Relaxed crystal structures

SrAl2O4 (P21/m), relaxed in PBE0:
{"group": "P2_1/m", "cell": {"a": 5.609, "b": 3.837, "c": 7.327, "beta": 101.11}, "sites": [["Sr", "2e", 0.23, 0.25, 0.4243], ["Al", "2e", 0.3477, 0.25, 0.8777], ["Al", "2e", 0.8454, 0.25, 0.8946], ["O", "2e", 0.0463, 0.25, 0.7108], ["O", "2e", 0.1427, 0.25, 0.0691], ["O", "2e", 0.559, 0.25, 0.7078], ["O", "2e", 0.6409, 0.25, 0.0685]]}
